Relaxed surfaces of VRu3 (Pm-3m)

Miller indices refer to the conventional cell with roughly a = 3.8 Å. A slab's termination, or an adsorbate's site, needn't be the most stable one. Unless it was free, the lattice is the bulk crystal's, which may come from another functional.

A (111) slab (21 Ru and 7 V atoms), relaxed in r2SCAN:
28
Lattice="5.3387 0 0 2.6694 4.6235 0 0 0 27.6371" pbc="T T F"
Ru 4.01 2.315 7.334
Ru 6.667 2.315 7.334
Ru 5.339 4.616 7.334
V 0 0 7.473
Ru 1.335 0.771 9.419
Ru 4.003 0.771 9.419
Ru 2.669 3.082 9.419
V 5.339 3.082 9.391
Ru 5.339 1.537 11.644
Ru 4.001 3.855 11.644
Ru 6.677 3.855 11.644
V 2.669 1.541 11.683
V 0 0 13.819
Ru 2.669 0 13.819
Ru 1.335 2.312 13.819
Ru 4.004 2.312 13.819
Ru 1.331 0.769 15.993
Ru 4.007 0.769 15.993
Ru 2.669 3.086 15.993
V 5.339 3.082 15.954
V 2.669 1.541 18.246
Ru 5.339 1.542 18.219
Ru 4.005 3.852 18.219
Ru 6.673 3.852 18.219
V 0 0 20.165
Ru 2.669 0.007 20.303
Ru 1.341 2.308 20.303
Ru 3.998 2.308 20.303

A (110) slab (18 Ru and 6 V atoms), relaxed in r2SCAN with the first 8 atoms held:
24
Lattice="3.775 0 0 0 5.3387 0 0 0 29.2414" pbc="T T F"
V 0 0 12.619
Ru 0 2.669 12.619
Ru 1.888 1.335 13.953
Ru 1.888 4.004 13.953
Ru 0 0 15.288
V 0 2.669 15.288
Ru 1.888 1.335 16.623
Ru 1.888 4.004 16.623
Ru 0 2.669 7.4
V 0 0 7.557
Ru 1.888 1.341 8.554
Ru 1.888 3.997 8.554
Ru 0 0 9.94
V 0 2.669 9.919
Ru 1.888 1.343 11.258
Ru 1.888 3.996 11.258
V 0 0 17.953
Ru 0 2.669 17.968
Ru 1.888 1.324 19.335
Ru 1.888 4.015 19.335
V 0 2.669 20.51
Ru 0 0 20.877
Ru 1.888 1.41 21.846
Ru 1.888 3.929 21.846

A (221) slab (54 Ru and 18 V atoms), relaxed in r2SCAN:
72
Lattice="5.3387 0 0 0 16.0161 0 0 0 25.8851" pbc="T T F"
Ru 1.39 1.279 7.412
Ru 3.949 1.279 7.412
Ru 2.669 7.064 8.029
Ru 0 15.154 7.991
V 2.669 15.205 8.128
V 0 7.035 8.175
Ru 1.371 4.875 8.606
Ru 3.968 4.875 8.606
Ru 1.333 12.936 8.596
Ru 4.006 12.936 8.596
Ru 0 2.672 9.046
Ru 2.669 10.686 9.192
V 2.669 2.601 9.286
V 0 10.67 9.336
Ru 1.329 8.47 9.709
Ru 4.009 8.47 9.709
Ru 1.329 0.461 9.799
Ru 4.01 0.461 9.799
Ru 0 6.215 10.402
V 2.669 6.194 10.353
V 0 14.205 10.383
Ru 2.669 14.234 10.413
Ru 1.343 3.997 11.041
Ru 3.996 3.997 11.041
Ru 1.339 12.012 11.003
Ru 4 12.012 11.003
Ru 2.669 1.782 11.725
V 0 1.853 11.746
Ru 0 9.788 11.652
V 2.669 9.838 11.689
Ru 1.345 7.578 12.264
Ru 3.994 7.578 12.264
Ru 1.335 15.571 12.345
Ru 4.004 15.571 12.345
V 0 5.339 12.943
Ru 2.669 5.339 12.943
Ru 0 13.347 12.943
V 2.669 13.347 12.943
Ru 1.335 11.123 13.54
Ru 4.004 11.123 13.54
Ru 1.345 3.099 13.621
Ru 3.994 3.099 13.621
V 0 8.824 14.139
V 2.669 0.839 14.196
Ru 0 0.89 14.233
Ru 2.669 8.896 14.16
Ru 1.343 6.68 14.844
Ru 3.996 6.68 14.844
Ru 1.339 14.681 14.882
Ru 4 14.681 14.882
Ru 0 4.462 15.483
V 2.669 4.483 15.532
V 0 12.489 15.503
Ru 2.669 12.459 15.472
Ru 1.329 10.217 16.086
Ru 4.01 10.217 16.086
Ru 1.329 2.207 16.176
Ru 4.009 2.207 16.176
V 0 0.008 16.55
V 2.669 8.077 16.599
Ru 2.669 16.007 16.693
Ru 0 8.006 16.839
Ru 1.371 5.802 17.279
Ru 3.968 5.802 17.279
Ru 1.333 13.757 17.289
Ru 4.006 13.757 17.289
V 0 3.642 17.71
V 2.669 11.488 17.757
Ru 2.669 3.614 17.856
Ru 0 11.539 17.894
Ru 1.39 9.398 18.473
Ru 3.949 9.398 18.473

A (211) slab (42 Ru and 14 V atoms), relaxed in r2SCAN:
56
Lattice="5.3387 0 0 0 13.0771 0 0 0 25.3481" pbc="T T F"
Ru 1.313 13.04 7.452
Ru 4.025 13.04 7.452
Ru 2.669 2.084 8.118
Ru 2.669 8.565 8.177
V 0 2.079 8.256
V 0 8.906 8.32
Ru 1.371 10.894 8.777
Ru 3.968 10.894 8.777
Ru 1.343 4.337 8.857
Ru 3.995 4.337 8.857
Ru 0 6.551 9.429
Ru 0 0.008 9.641
V 2.669 0.096 9.675
V 2.669 6.575 9.692
Ru 1.332 2.199 10.335
Ru 4.007 2.199 10.335
Ru 1.33 8.732 10.366
Ru 4.009 8.732 10.366
V 0 4.412 11.081
Ru 2.669 4.379 11.072
V 0 10.881 11.129
Ru 2.669 10.911 11.124
Ru 1.317 6.54 11.862
Ru 4.022 6.54 11.862
Ru 1.336 0.001 11.959
Ru 4.003 0.001 11.959
Ru 0 2.18 12.674
V 2.669 2.18 12.674
Ru 0 8.718 12.674
V 2.669 8.718 12.674
Ru 1.336 4.358 13.389
Ru 4.003 4.358 13.389
Ru 1.317 10.896 13.486
Ru 4.022 10.896 13.486
Ru 2.669 6.525 14.224
V 0 6.555 14.219
V 0 13.024 14.267
Ru 2.669 13.057 14.276
Ru 1.332 2.16 15.013
Ru 4.007 2.16 15.013
Ru 1.33 8.704 14.982
Ru 4.009 8.704 14.982
V 2.669 4.263 15.673
Ru 0 4.351 15.707
V 2.669 10.861 15.656
Ru 0 10.885 15.919
Ru 1.343 0.022 16.491
Ru 3.995 0.022 16.491
Ru 1.371 6.542 16.571
Ru 3.968 6.542 16.571
V 0 8.531 17.028
V 0 2.28 17.092
Ru 2.669 2.275 17.23
Ru 2.669 8.871 17.171
Ru 1.313 4.396 17.896
Ru 4.025 4.396 17.896
